Relaxed structures from a DFT study of an N dangling bond (backed by two Si and one Ga) near the interface of Si3N4 on the polar faces of Al0.25Ga0.75N

They can include metastable forms and reference structures, such as a clean host or a free molecule. Learned potentials proposed many of the starting structures, and made any amorphous part.

A reaction's end (Al20Ga55H22N146Si50, net moment 1 μB), relaxed in r2SCAN:
293
Lattice="11.4786 0 0 -0.4415 11.4701 0 -0.3003 -0.2072 23.7841" pbc="T T T"
H 7.262 10.313 0.013
N 10.196 1.195 0.464
N 0.042 6.634 0.529
N 9.169 4.409 0.673
N 6.981 1.98 0.764
N 3.826 2.714 0.831
N 0.745 3.52 0.832
N 6.086 5.026 0.767
N 2.12 8.898 0.834
N 10.557 9.68 0.814
N 4.298 11.077 0.771
N 1.632 0.415 0.93
N 3.098 5.804 0.932
N 8.298 7.371 0.912
N 5.238 8.04 0.904
N 7.462 10.421 0.997
Ga 8.731 2.496 1.247
Al 0.4 1.675 1.349
Ga 10.136 7.856 1.331
Al 9.244 10.967 1.31
Ga 6.534 0.281 1.423
Ga 3.352 0.892 1.438
Ga 5.685 3.185 1.4
Ga 10.945 4.872 1.401
Ga 7.833 5.573 1.448
Al 4.757 6.268 1.45
Ga 1.789 7.048 1.373
Al 0.834 10.187 1.408
Ga 2.574 4.099 1.456
Ga 6.981 8.631 1.541
Ga 3.896 9.328 1.492
N 9.222 10.935 3.224
N 0.354 1.751 3.263
N 8.78 2.515 3.25
N 10.959 4.842 3.311
N 10.098 7.839 3.289
N 0.857 10.073 3.317
N 6.522 0.206 3.366
N 3.486 0.952 3.38
N 5.656 3.319 3.354
N 2.571 4.055 3.401
N 7.819 5.546 3.368
N 4.818 6.326 3.369
N 1.732 7.109 3.368
N 6.941 8.611 3.447
N 3.892 9.318 3.416
Ga 1.678 0.442 3.917
Ga 10.09 1.241 3.934
Ga 6.992 2.011 3.936
Al 3.037 5.826 3.925
Ga 10.541 9.647 3.926
Ga 3.897 2.751 3.985
Ga 0.798 3.513 3.963
Ga 9.196 4.283 3.953
Al 6.082 5.053 3.972
Ga -0.038 6.605 3.988
Ga 8.327 7.342 3.977
Al 5.211 8.076 4.012
Al 2.132 8.854 3.991
Ga 7.451 10.434 3.967
Ga 4.34 11.141 4.03
N 2.995 5.839 5.849
N 1.69 0.456 5.89
N 10.092 1.223 5.888
N 6.981 1.953 5.906
N 3.892 2.747 5.928
N 0.772 3.539 5.92
N 9.248 4.296 5.906
N 6.102 5.038 5.859
N -0.033 6.553 5.943
N 8.329 7.357 5.916
N 5.186 8.126 5.893
N 2.161 8.848 5.895
N 10.531 9.647 5.881
N 7.416 10.453 5.92
N 4.366 11.125 5.983
Al 6.543 0.209 6.532
Ga 8.758 2.492 6.511
Ga 5.665 3.254 6.533
Ga 2.566 4.045 6.518
Al 10.979 4.796 6.518
Ga 7.869 5.552 6.495
Ga 4.771 6.316 6.514
Al 1.718 7.091 6.484
Ga 10.108 7.869 6.528
Ga 6.972 8.644 6.503
Al 3.889 9.363 6.519
Ga 0.825 10.142 6.542
Ga 9.205 10.914 6.538
Ga 3.45 0.96 6.557
Ga 0.377 1.732 6.551
N 6.532 0.212 8.438
N 10.99 4.783 8.421
N 7.82 5.546 8.439
N 1.726 7.089 8.38
N 3.919 9.326 8.413
N 3.42 0.998 8.523
N 0.411 1.695 8.526
N 8.754 2.494 8.459
N 5.626 3.279 8.497
N 2.61 4.001 8.485
N 4.825 6.312 8.479
N 10.101 7.903 8.482
N 6.94 8.625 8.454
N 0.841 10.187 8.523
N 9.205 10.913 8.493
Ga 9.195 4.3 9.018
Al 6.1 5.025 9.046
Ga -0.037 6.593 9.005
Ga 8.303 7.354 8.998
Al 5.218 8.087 9.023
Ga 10.084 1.226 9.118
Ga 6.978 1.992 9.093
Al 3.896 2.749 9.1
Ga 0.842 3.505 9.121
Ga 3.021 5.806 9.082
Ga 2.15 8.854 9.097
Ga 7.426 10.411 9.095
Ga 4.307 11.134 9.062
Al 1.714 0.454 9.151
Ga 10.548 9.7 9.182
N 6.124 4.996 10.948
N 8.336 7.37 10.926
N 5.208 8.082 10.918
N 3.901 2.758 11.004
N 9.193 4.306 10.954
N 2.965 5.835 11.037
N -0.014 6.628 10.95
N 4.256 11.048 11.007
N 1.678 0.453 11.072
N 10.071 1.289 11.063
N 7.039 1.977 11.073
N 0.822 3.488 11.133
N 2.179 8.798 11.076
N 7.426 10.412 11.059
N 10.542 9.748 11.238
Ga 10.969 4.845 11.497
Ga 4.782 6.269 11.549
Ga 10.1 7.891 11.485
Ga 6.978 8.605 11.544
Ga 6.457 0.166 11.605
Al 0.35 1.699 11.646
Al 8.789 2.565 11.58
Ga 5.667 3.219 11.626
Ga 7.857 5.603 11.553
Al 3.926 9.271 11.588
Ga 3.462 0.962 11.71
Al 1.678 7.065 11.657
Ga 2.607 4.048 11.774
Ga 0.936 10.125 11.81
Ga 9.104 11.049 11.855
H 0.267 1.529 13.235
H 3.609 1.1 13.283
N 6.06 0.011 13.439
N 8.975 2.939 13.389
N 10.796 5.212 13.447
N 6.965 8.276 13.445
N 8.12 5.779 13.482
N 5.01 6.111 13.455
N 10.008 7.824 13.499
N 1.413 7.14 13.551
N 4.055 8.699 13.557
N 5.574 3.143 13.741
N 2.949 4.285 13.657
N 9.005 0.006 13.776
H 10.211 8.786 13.774
N 1.557 9.804 13.811
H 6.548 3.396 13.947
H -0.011 4.533 13.855
Si 9.155 4.545 13.937
H 4.27 9.642 13.932
Si 8.319 7.386 14.023
Si 5.47 7.622 14.042
Si -0.14 6.764 14.145
Si 4.554 4.656 14.21
H 0.439 2.662 14.272
Si 2.4 8.342 14.318
Si 6.988 11.192 14.447
Si 5.654 1.353 14.472
Si 8.875 1.646 14.513
N 0.548 3.392 14.995
H 9.826 10.664 14.951
Si 2.173 3.904 15.115
Si 0.958 10.614 15.099
N 7.286 1.391 15.155
N 1.545 0.799 15.401
N 10.69 10.665 15.529
N 9.202 4.331 15.605
N 3.364 2.754 15.715
N 8.479 7.894 15.696
N 4.669 0.482 15.783
N 10.113 1.826 15.767
N 5.691 7.661 15.755
N 6.588 10.19 15.773
N 4.706 4.851 15.943
N -0.383 6.792 15.87
Si 10.607 3.456 16.021
N 2.804 8.049 16.009
Si -0.045 0.883 16.179
Si 3.058 1.193 16.155
H 9.058 5.125 16.214
N 1.943 5.26 16.243
Si 7.026 8.616 16.291
N 1.257 10.011 16.733
Si 4.544 3.363 16.841
Si 9.798 7.575 16.758
Si 4.374 7.936 16.753
Si 5.279 10.876 16.77
H 6.435 2.089 16.925
Si 0.5 5.74 17.021
Si 3.44 5.406 17.05
Si -0.362 10.204 17.201
Si 2.504 9.168 17.448
N 4.236 9.59 17.373
N 11.07 4.207 17.463
N 5.703 2.386 17.58
H 6.809 6.042 17.68
N 2.595 1.366 17.79
N 10.273 8.925 17.784
N -0.135 0.321 17.861
N 9.391 6.429 17.938
N 6.852 0.131 18.028
N 4.05 6.711 17.951
N 7.083 8.775 18.002
N 3.49 4.019 18.052
H 2.117 0.604 18.245
H 8.76 2.131 18.448
N 0.595 6.755 18.437
Si 7.916 5.987 18.649
Si 7.364 10.37 18.734
Si 2.674 2.748 18.796
Si 10.054 3.885 18.908
Si 5.912 1.288 19.008
N 9.64 2.204 18.956
N 8.351 4.427 19.194
Si 10.562 6.509 19.231
N 2.094 8.857 19.175
Si 10.356 0.695 19.291
N 8.977 10.679 19.347
Si 10.092 9.299 19.51
Si 6.498 8.132 19.572
Si 4.273 6.281 19.677
N 4.973 -0.056 19.8
N 1.295 3.035 19.814
Si 1.599 7.273 19.793
N 10.927 4.976 19.925
N 3.813 2.307 19.975
N 5.421 4.907 20.01
N 2.559 5.866 20.121
N 7.493 6.865 20.094
N 4.89 7.93 20.118
N 6.397 2.48 20.231
N 9.89 7.77 20.164
N 6.638 9.76 20.169
Si 7.109 4.045 20.3
N 2.139 0.324 20.351
N -0.035 9.897 20.437
Si 1.715 10.069 20.433
Si 1.123 4.656 20.474
Si 3.773 0.746 20.65
Si 4.892 3.376 20.615
Si 4.777 9.745 20.654
Si 1.125 1.603 20.903
N 10.987 0.942 20.98
H -0.391 10.715 20.951
Si 8.688 7.371 21.326
N 0.699 7.371 21.401
H 0.157 8.234 21.369
N 3.132 9.882 21.519
Si 7.255 10.103 21.773
N 8.363 0.288 22.002
N 7.344 4.327 22.031
N 0.769 4.831 22.179
N 9.544 6.03 22.206
N 8.205 8.754 22.16
H 7.561 0.836 22.339
N 4.067 0.945 22.325
N 4.502 3.652 22.265
N 5.523 10.153 22.252
Si 9.807 1.252 22.389
N 1.665 2.301 22.385
N 10.104 3.036 22.368
H 5.47 6.139 22.388
Si -0.165 6.246 22.506
Si 8.953 4.404 22.69
Si 5.76 4.752 22.804
Si 4.044 10.831 22.813
Si 3.418 2.416 22.9
Si 0.363 3.35 22.897
H 1.896 8.67 23.597
H 10.21 9.453 23.573
H 7.938 7.315 23.686
H 4.965 7.888 23.667

A reaction's end (Al20Ga55H22N146Si50, net moment 1 μB), relaxed in r2SCAN:
293
Lattice="11.4786 0 0 -0.4415 11.4701 0 -0.3003 -0.2072 23.7841" pbc="T T T"
H 7.271 10.323 0.015
N 10.195 1.2 0.474
N 0.04 6.631 0.536
N 9.171 4.407 0.678
N 6.988 1.981 0.777
N 3.83 2.715 0.832
N 0.747 3.522 0.836
N 6.087 5.027 0.762
N 2.124 8.899 0.832
N 10.561 9.682 0.813
N 4.302 11.081 0.774
N 1.634 0.418 0.939
N 3.1 5.806 0.938
N 8.301 7.371 0.913
N 5.242 8.043 0.902
N 7.466 10.424 1.001
Ga 8.739 2.498 1.239
Ga 10.138 7.858 1.324
Al 9.248 10.969 1.308
Ga 6.534 0.28 1.42
Ga 3.357 0.894 1.434
Al 0.403 1.679 1.351
Ga 5.687 3.189 1.393
Ga 10.949 4.873 1.395
Ga 7.833 5.573 1.44
Al 4.762 6.27 1.443
Ga 1.79 7.05 1.366
Al 0.838 10.189 1.405
Ga 2.577 4.099 1.451
Ga 6.985 8.634 1.535
Ga 3.9 9.331 1.489
N 8.789 2.516 3.247
N 9.227 10.94 3.225
N 0.358 1.757 3.266
N 10.964 4.847 3.307
N 10.102 7.844 3.284
N 0.861 10.078 3.316
N 6.527 0.208 3.366
N 3.491 0.956 3.379
N 5.662 3.323 3.351
N 2.576 4.059 3.399
N 7.824 5.548 3.362
N 4.824 6.331 3.365
N 1.736 7.115 3.363
N 6.947 8.615 3.443
N 3.897 9.322 3.414
Ga 1.684 0.447 3.914
Ga 10.097 1.244 3.936
Ga 6.997 2.015 3.928
Ga 9.201 4.288 3.945
Al 3.042 5.832 3.918
Ga 10.547 9.651 3.922
Ga 3.903 2.756 3.982
Ga 0.805 3.52 3.96
Al 6.087 5.059 3.968
Ga -0.032 6.611 3.982
Ga 8.331 7.345 3.968
Al 5.216 8.081 4.009
Al 2.137 8.858 3.989
Ga 7.455 10.436 3.963
Ga 4.345 11.145 4.029
N 3.001 5.849 5.844
N 1.696 0.464 5.887
N 10.099 1.231 5.889
N 6.99 1.96 5.899
N 3.898 2.753 5.924
N 0.777 3.547 5.916
N 9.253 4.302 5.895
N 6.107 5.046 5.854
N -0.027 6.561 5.932
N 8.334 7.362 5.904
N 5.193 8.133 5.888
N 2.167 8.855 5.89
N 10.537 9.654 5.873
N 7.424 10.458 5.914
N 4.372 11.132 5.981
Al 6.551 0.215 6.53
Ga 8.764 2.501 6.51
Ga 5.672 3.262 6.53
Ga 2.574 4.056 6.514
Al 10.982 4.806 6.513
Ga 7.874 5.56 6.492
Ga 4.776 6.324 6.515
Al 1.723 7.1 6.487
Ga 10.113 7.873 6.519
Ga 6.978 8.647 6.502
Al 3.894 9.368 6.522
Ga 0.835 10.147 6.541
Ga 9.212 10.919 6.536
Ga 3.457 0.967 6.557
Ga 0.387 1.74 6.553
N 6.544 0.217 8.434
N 10.99 4.797 8.408
N 7.829 5.554 8.428
N 1.729 7.104 8.378
N 6.949 8.632 8.446
N 3.923 9.333 8.412
N 3.43 1.006 8.519
N 0.423 1.707 8.529
N 8.763 2.503 8.454
N 5.636 3.287 8.488
N 2.62 4.015 8.475
N 4.832 6.322 8.474
N 10.105 7.905 8.456
N 0.851 10.197 8.51
N 9.217 10.919 8.486
Ga 9.201 4.314 9.027
Al 6.109 5.037 9.048
Ga -0.037 6.608 9.02
Ga 8.316 7.361 9.01
Al 5.225 8.098 9.03
Ga 10.091 1.236 9.107
Ga 6.984 2 9.092
Al 3.903 2.762 9.097
Ga 0.847 3.533 9.108
Ga 3.025 5.824 9.087
Ga 2.153 8.866 9.12
Ga 7.438 10.412 9.091
Ga 4.316 11.137 9.064
Al 1.728 0.455 9.158
Ga 10.562 9.685 9.168
N 6.129 5.006 10.941
N -0.014 6.644 10.942
N 8.34 7.38 10.919
N 5.212 8.098 10.917
N 3.907 2.774 10.998
N 9.196 4.314 10.952
N 2.968 5.855 11.034
N 4.272 11.056 11.004
N 1.7 0.472 11.082
N 10.087 1.306 11.061
N 7.046 1.984 11.064
N 0.828 3.522 11.111
N 2.171 8.825 11.088
N 7.454 10.42 11.054
N 10.559 9.728 11.158
Ga 10.966 4.877 11.522
Ga 6.479 0.168 11.594
Al 0.377 1.739 11.578
Al 8.792 2.58 11.582
Ga 5.675 3.235 11.629
Ga 7.86 5.623 11.581
Ga 4.787 6.282 11.554
Ga 10.097 7.896 11.59
Ga 6.988 8.605 11.563
Al 3.923 9.276 11.611
Ga 3.488 0.977 11.701
Al 1.669 7.085 11.675
Ga 2.613 4.071 11.777
Ga 9.178 11.017 11.774
Ga 0.906 10.138 11.893
H 0.019 0.209 13.094
H 0.198 1.1 13.219
H 3.738 1.138 13.287
N 6.08 0.009 13.421
N 8.946 2.94 13.392
N 10.79 5.205 13.449
N 8.074 5.772 13.498
N 5.007 6.112 13.452
N 1.393 7.15 13.549
N 9.991 7.822 13.488
N 6.978 8.283 13.45
N 4.058 8.691 13.561
N 5.567 3.147 13.719
N 2.949 4.28 13.653
N 8.994 0.005 13.828
N 1.587 9.825 13.835
H 6.538 3.391 13.947
H -0.017 4.541 13.866
Si 9.146 4.567 13.933
Si 8.395 7.42 14.005
Si 5.488 7.62 14.043
H 4.257 9.626 13.956
Si -0.216 6.846 14.113
Si 4.552 4.659 14.207
H 0.445 2.659 14.284
Si 2.385 8.338 14.323
Si 5.573 1.342 14.44
H 9.288 10.969 14.371
Si 6.934 11.19 14.494
Si 8.812 1.723 14.579
N 0.544 3.392 14.994
Si 2.169 3.9 15.113
Si 0.875 10.594 15.111
N 7.229 1.395 15.151
N 1.495 0.806 15.366
N 9.197 4.319 15.602
N 10.653 10.633 15.559
N 3.357 2.73 15.701
N 8.462 7.863 15.713
N 4.636 0.455 15.769
N 10.086 1.833 15.77
N 5.684 7.651 15.757
N 6.571 10.176 15.791
N 4.699 4.829 15.941
N -0.389 6.794 15.868
Si 10.609 3.454 16.025
N 2.801 8.038 16.014
Si 3 1.17 16.137
Si -0.123 0.795 16.154
H 9.039 5.113 16.209
N 1.942 5.25 16.242
Si 7.029 8.589 16.295
Si 4.526 3.337 16.834
Si 9.8 7.586 16.751
Si 4.367 7.923 16.752
N 1.284 10.031 16.759
Si 5.252 10.861 16.78
H 6.41 2.06 16.921
Si 0.493 5.75 17.003
Si 3.436 5.391 17.051
Si -0.365 10.192 17.172
N 4.238 9.569 17.393
N 11.07 4.204 17.466
Si 2.503 9.161 17.455
N 5.684 2.36 17.579
H 6.805 6.043 17.69
N 2.576 1.35 17.786
N 10.3 8.908 17.807
N -0.152 0.312 17.877
N 9.393 6.431 17.941
N 6.845 0.118 18.033
N 3.482 3.999 18.05
N 4.051 6.694 17.954
N 7.079 8.764 18.009
H 2.028 0.611 18.199
N 0.602 6.74 18.443
H 8.731 2.135 18.52
Si 7.922 5.988 18.647
Si 7.363 10.357 18.737
Si 2.659 2.729 18.79
Si 10.055 3.881 18.906
Si 5.908 1.274 19.008
N 9.634 2.201 18.983
N 8.348 4.423 19.193
Si 10.562 6.508 19.225
N 2.099 8.844 19.193
Si 10.351 0.68 19.288
N 8.969 10.666 19.369
Si 10.102 9.29 19.507
Si 6.495 8.121 19.573
Si 4.268 6.273 19.676
N 4.97 -0.066 19.81
N 1.286 3.022 19.822
Si 1.6 7.262 19.795
N 10.922 4.973 19.932
N 3.8 2.301 19.978
N 5.419 4.9 20.017
N 2.559 5.854 20.13
N 7.492 6.857 20.101
N 4.887 7.92 20.127
N 6.391 2.474 20.229
N 9.895 7.763 20.176
N 6.631 9.75 20.175
Si 7.103 4.042 20.292
N 2.133 0.315 20.365
Si 1.711 10.059 20.439
Si 1.117 4.649 20.468
N -0.035 9.883 20.462
Si 3.766 0.74 20.65
Si 4.886 3.368 20.608
Si 4.775 9.734 20.658
Si 1.119 1.593 20.91
N 10.98 0.931 21.003
H -0.394 10.698 20.977
Si 8.688 7.368 21.324
N 0.702 7.365 21.416
H 0.161 8.23 21.376
N 3.131 9.874 21.533
Si 7.255 10.091 21.772
N 8.361 0.28 22.017
N 7.343 4.319 22.032
N 0.768 4.826 22.182
N 9.541 6.026 22.217
N 8.201 8.743 22.176
N 4.065 0.941 22.329
N 4.502 3.647 22.266
N 5.525 10.145 22.262
H 7.557 0.824 22.355
Si 9.8 1.254 22.376
N 1.662 2.294 22.395
N 10.102 3.034 22.378
H 5.468 6.14 22.389
Si -0.167 6.24 22.5
Si 8.952 4.402 22.687
Si 5.759 4.75 22.793
Si 4.044 10.827 22.81
Si 3.417 2.412 22.895
Si 0.365 3.348 22.896
H 1.901 8.673 23.595
H 10.208 9.452 23.573
H 7.944 7.324 23.686
H 4.971 7.896 23.665

A reaction's end (Al20Ga55H22N146Si50, net moment 1 μB), relaxed in r2SCAN:
293
Lattice="11.4786 0 0 -0.4415 11.4701 0 -0.3003 -0.2072 23.7841" pbc="T T T"
H 7.279 10.324 0.018
N 10.196 1.199 0.478
N 0.04 6.631 0.54
N 9.171 4.405 0.68
N 6.99 1.981 0.78
N 3.832 2.715 0.833
N 0.748 3.521 0.84
N 6.088 5.027 0.762
N 2.126 8.9 0.836
N 10.563 9.683 0.816
N 4.305 11.081 0.776
N 1.637 0.418 0.944
N 3.101 5.807 0.942
N 8.302 7.373 0.916
N 5.243 8.044 0.905
N 7.469 10.425 1.004
Ga 8.741 2.498 1.242
Ga 10.14 7.859 1.326
Al 9.25 10.969 1.312
Ga 6.536 0.28 1.422
Ga 3.36 0.895 1.437
Al 0.405 1.679 1.355
Ga 5.688 3.189 1.395
Ga 10.95 4.873 1.397
Ga 7.834 5.574 1.439
Al 4.764 6.271 1.444
Ga 1.791 7.051 1.369
Al 0.841 10.19 1.41
Ga 2.579 4.098 1.453
Ga 6.986 8.635 1.538
Ga 3.902 9.332 1.493
N 9.23 10.942 3.23
N 0.362 1.758 3.271
N 8.792 2.518 3.25
N 10.967 4.85 3.309
N 10.105 7.848 3.286
N 0.865 10.081 3.321
N 6.529 0.211 3.37
N 3.494 0.958 3.383
N 5.665 3.325 3.354
N 2.579 4.061 3.402
N 7.826 5.552 3.362
N 4.827 6.335 3.366
N 1.739 7.119 3.366
N 6.949 8.619 3.447
N 3.9 9.326 3.418
Ga 1.688 0.449 3.921
Ga 10.101 1.246 3.939
Ga 7 2.018 3.93
Ga 9.203 4.291 3.945
Al 3.045 5.835 3.918
Ga 10.551 9.654 3.927
Ga 3.906 2.757 3.985
Ga 0.808 3.522 3.962
Al 6.089 5.062 3.969
Ga -0.029 6.616 3.984
Ga 8.335 7.348 3.97
Al 5.218 8.084 4.011
Al 2.14 8.862 3.995
Ga 7.458 10.439 3.966
Ga 4.347 11.148 4.034
N 3.004 5.854 5.845
N 1.702 0.467 5.896
N 10.105 1.235 5.891
N 6.994 1.965 5.903
N 3.902 2.755 5.929
N 0.781 3.552 5.918
N 9.256 4.308 5.894
N 6.11 5.051 5.854
N -0.024 6.569 5.933
N 8.34 7.368 5.905
N 5.195 8.139 5.892
N 2.17 8.862 5.898
N 10.543 9.66 5.877
N 7.427 10.464 5.918
N 4.375 11.137 5.988
Al 6.554 0.221 6.532
Ga 8.771 2.507 6.511
Ga 5.675 3.268 6.53
Ga 2.579 4.061 6.514
Al 10.986 4.814 6.51
Ga 7.879 5.566 6.491
Ga 4.78 6.329 6.515
Al 1.726 7.105 6.489
Ga 10.118 7.882 6.527
Ga 6.983 8.651 6.501
Al 3.898 9.375 6.528
Ga 9.218 10.924 6.54
Ga 3.461 0.97 6.568
Ga 0.391 1.745 6.558
Ga 0.836 10.153 6.553
N 6.545 0.226 8.439
N 10.996 4.81 8.4
N 7.833 5.564 8.425
N 1.734 7.109 8.379
N 6.952 8.635 8.443
N 3.929 9.344 8.423
N 3.436 1.01 8.542
N 0.431 1.712 8.532
N 8.771 2.511 8.452
N 5.638 3.297 8.49
N 2.628 4.021 8.473
N 4.835 6.329 8.474
N 10.112 7.921 8.464
N 0.853 10.204 8.528
N 9.222 10.926 8.486
Ga 9.209 4.325 9.021
Al 6.117 5.047 9.047
Ga -0.034 6.617 9.024
Ga 8.323 7.369 9.011
Al 5.232 8.102 9.031
Ga 10.098 1.239 9.12
Ga 6.992 2.015 9.082
Al 3.909 2.773 9.102
Ga 0.851 3.546 9.102
Ga 3.029 5.829 9.087
Ga 2.157 8.869 9.12
Ga 7.444 10.415 9.083
Ga 4.326 11.142 9.074
Al 1.726 0.462 9.173
Ga 10.559 9.701 9.198
N 9.203 4.33 10.94
N 6.138 5.019 10.94
N -0.01 6.659 10.945
N 8.349 7.393 10.919
N 5.216 8.101 10.918
N 3.914 2.781 11.014
N 2.976 5.859 11.034
N 7.441 10.419 11.033
N 4.286 11.063 11.046
N 1.708 0.474 11.121
N 10.097 1.31 11.059
N 7.051 2.007 11.051
N 0.835 3.55 11.077
N 2.187 8.82 11.089
N 10.557 9.761 11.189
Ga 10.969 4.889 11.523
Ga 6.519 0.202 11.567
Al 0.376 1.782 11.599
Al 8.806 2.592 11.569
Ga 5.689 3.257 11.641
Ga 7.873 5.635 11.583
Ga 4.793 6.286 11.553
Ga 10.105 7.918 11.598
Ga 6.994 8.611 11.558
Al 3.932 9.268 11.62
Ga 3.499 0.991 11.671
Al 1.674 7.081 11.679
Ga 2.599 4.084 11.78
Ga 9.126 11.048 11.842
Ga 0.931 10.117 11.886
H 0.368 1.818 13.176
H 0.09 0.175 13.257
N 6.095 0.082 13.413
H 3.902 1.216 13.353
N 8.935 2.971 13.367
H 10.804 10.978 13.4
N 10.792 5.204 13.454
N 8.077 5.793 13.497
N 4.996 6.121 13.452
N 10.006 7.825 13.492
N 6.983 8.302 13.451
N 1.402 7.144 13.551
N 4.067 8.698 13.568
N 8.902 0.071 13.657
N 5.545 3.17 13.714
N 2.931 4.275 13.659
N 1.593 9.818 13.85
H -0.026 4.532 13.879
Si 9.138 4.577 13.941
H 6.516 3.372 13.976
Si 8.409 7.437 14.008
Si 5.498 7.621 14.046
H 4.24 9.617 14.003
Si -0.21 6.841 14.119
Si 4.537 4.667 14.202
H 0.425 2.678 14.286
Si 2.387 8.331 14.331
Si 5.364 1.333 14.39
Si 8.855 1.647 14.432
Si 6.986 11.141 14.442
N 7.175 1.362 15.043
N 0.525 3.389 15.028
Si 2.148 3.89 15.122
Si 0.875 10.571 15.145
N 1.459 0.79 15.364
N 9.18 4.326 15.607
N 10.664 10.567 15.605
N 10.037 1.808 15.727
N 3.352 2.7 15.687
N 8.472 7.869 15.717
N 4.584 0.41 15.766
N 5.697 7.64 15.757
N 6.555 10.169 15.759
N 4.682 4.818 15.936
N -0.384 6.792 15.874
Si 10.576 3.429 16.027
N 2.811 8.03 16.018
Si -0.187 0.745 16.12
Si 2.947 1.151 16.152
H 9.057 5.129 16.209
N 1.937 5.241 16.253
Si 7.037 8.591 16.291
Si 4.51 3.324 16.822
Si 9.812 7.598 16.758
Si 4.377 7.906 16.753
N 1.322 10.046 16.797
Si 5.245 10.845 16.76
H 6.393 2.046 16.912
Si 0.481 5.731 17.008
Si 3.429 5.383 17.056
Si -0.335 10.189 17.208
N 4.259 9.547 17.403
N 11.044 4.187 17.47
Si 2.525 9.149 17.474
N 5.668 2.342 17.562
H 6.806 6.046 17.687
N 2.545 1.351 17.796
N 10.331 8.898 17.836
N -0.167 0.318 17.877
N 9.395 6.437 17.943
N 6.845 0.117 18.012
N 3.478 3.985 18.044
N 4.055 6.683 17.957
N 7.085 8.768 18.004
H 1.959 0.632 18.194
N 0.605 6.721 18.45
H 8.697 2.135 18.582
Si 7.923 5.989 18.642
Si 7.365 10.357 18.733
Si 2.649 2.726 18.796
Si 10.047 3.876 18.91
Si 5.901 1.265 19.001
N 9.62 2.197 19
N 8.342 4.424 19.191
Si 10.56 6.504 19.23
N 2.106 8.831 19.206
Si 10.345 0.677 19.289
N 8.966 10.661 19.378
Si 10.103 9.284 19.522
Si 6.496 8.122 19.568
Si 4.27 6.269 19.68
N 4.968 -0.071 19.806
N 1.282 3.018 19.832
Si 1.601 7.25 19.8
N 10.914 4.967 19.938
N 3.799 2.294 19.974
N 5.418 4.895 20.016
N 2.563 5.845 20.135
N 7.491 6.857 20.098
N 4.889 7.917 20.127
N 6.39 2.471 20.215
N 9.896 7.756 20.19
N 6.628 9.752 20.17
Si 7.1 4.041 20.289
N 2.132 0.308 20.372
Si 1.712 10.052 20.446
Si 1.11 4.644 20.473
N -0.034 9.879 20.474
Si 3.765 0.735 20.649
Si 4.885 3.362 20.606
Si 4.775 9.728 20.659
Si 1.117 1.586 20.916
N 10.979 0.924 21.01
H -0.39 10.697 20.986
Si 8.683 7.362 21.328
N 0.704 7.358 21.422
H 0.166 8.223 21.38
N 3.134 9.871 21.537
Si 7.254 10.089 21.77
N 8.361 0.277 22.022
N 7.342 4.312 22.031
N 0.766 4.822 22.187
N 9.537 6.021 22.224
N 8.194 8.738 22.177
N 4.068 0.939 22.328
N 4.503 3.641 22.264
N 5.526 10.144 22.262
H 7.559 0.818 22.369
Si 9.801 1.251 22.38
N 1.662 2.289 22.4
N 10.102 3.03 22.383
H 5.467 6.136 22.388
Si -0.169 6.236 22.503
Si 8.951 4.397 22.688
Si 5.759 4.746 22.791
Si 4.047 10.826 22.811
Si 3.418 2.409 22.896
Si 0.364 3.344 22.901
H 1.902 8.675 23.599
H 10.214 9.455 23.576
H 7.944 7.328 23.689
H 4.973 7.899 23.668
